Relaxed structures: Al0.625Ga0.375As0.5Sb0.5/In0.5Ga0.5As on InP(001)

Each layer is strained to the substrate's lattice, and an alloy is one quasirandom cell.

A superlattice of the two layers (Al13As36Ga23In12Sb12), relaxed in r2SCAN:
96
Lattice="8.3226 0 0 0 8.3226 0 0 0 35.2771" pbc="T T T"
Ga 0.055 4.21 0.737
Al 4.089 4.174 0.72
Ga 4.17 8.307 0.758
Al 8.311 8.293 0.772
As 2.089 4.201 2.142
As 2.088 8.289 2.12
Sb 6.233 4.171 2.243
As 6.23 8.294 2.159
Ga 2.084 2.075 3.461
Ga 6.241 1.94 3.619
Al 2.157 6.258 3.553
Ga 6.164 6.365 3.696
Sb 0.048 2.034 5.117
Sb 4.114 2.051 5.113
Sb 0.034 6.287 5.137
As 4.11 6.298 5.072
Al 4.15 4.303 6.511
Al 4.046 8.205 6.635
Al 8.318 4.158 6.66
Ga 0.124 0.001 6.761
Sb 2.123 4.192 8.186
Sb 6.187 4.205 8.185
As 2.128 8.277 8.184
Sb 6.22 8.293 8.165
Al 2.192 1.956 9.606
Al 6.113 2.077 9.723
Al 2.086 6.353 9.72
Al 6.251 6.261 9.834
As 4.111 2.034 11.137
Sb 0.03 2.056 11.141
As 4.127 6.286 11.13
As 0.047 6.291 11.154
Al 4.044 4.163 12.421
Ga 0.128 4.271 12.571
Ga 4.154 8.316 12.579
Al 0.014 8.222 12.685
Sb 6.202 4.189 13.932
As 2.151 4.194 13.982
As 2.122 8.299 14.017
As 6.21 8.272 13.994
Ga 2.112 2.093 15.344
Ga 6.235 1.992 15.362
Al 2.223 6.24 15.414
Ga 6.106 6.305 15.49
Sb 0.003 2.126 16.896
Sb 0.012 6.203 16.854
Sb 4.18 2.059 16.956
As 4.142 6.261 16.972
Ga 4.179 4.255 18.42
Ga 8.293 4.193 18.487
Ga 4.161 8.224 18.476
In 0 8.3 18.616
As 2.093 4.179 19.781
As 6.217 4.256 19.866
As 6.098 8.214 20.007
As 2.228 8.304 19.969
In 2.15 2.139 21.43
In 6.178 2.116 21.423
Ga 6.192 6.191 21.41
In 2.117 6.181 21.464
As 8.198 6.231 22.825
As 0 2.074 22.915
As 4.277 6.122 22.961
As 4.167 2.193 23.087
Ga 4.208 4.199 24.486
In 8.283 4.185 24.451
In 4.199 8.282 24.472
In 8.276 8.283 24.452
As 2.183 4.264 25.874
As 6.145 4.16 25.991
As 2.073 8.212 25.987
As 6.242 0.005 26.105
In 2.116 2.113 27.394
Ga 6.202 2.122 27.412
Ga 2.118 6.2 27.381
Ga 6.211 6.206 27.392
As 0 6.127 28.689
As 8.214 2.198 28.801
As 4.169 6.232 28.811
As 4.268 2.082 28.92
Ga 4.193 4.192 30.241
Ga 8.282 4.204 30.214
Ga 4.214 8.284 30.229
In 8.277 8.287 30.177
As 2.069 4.161 31.529
As 2.168 0.005 31.562
As 6.244 4.273 31.659
As 6.164 8.215 31.732
In 2.08 2.081 33.125
In 2.095 6.245 33.11
In 6.241 2.103 33.161
Ga 6.226 6.224 33.178
As 4.232 6.237 34.641
As 8.252 6.262 34.612
As 0.014 2.077 34.736
As 4.146 2.079 34.717
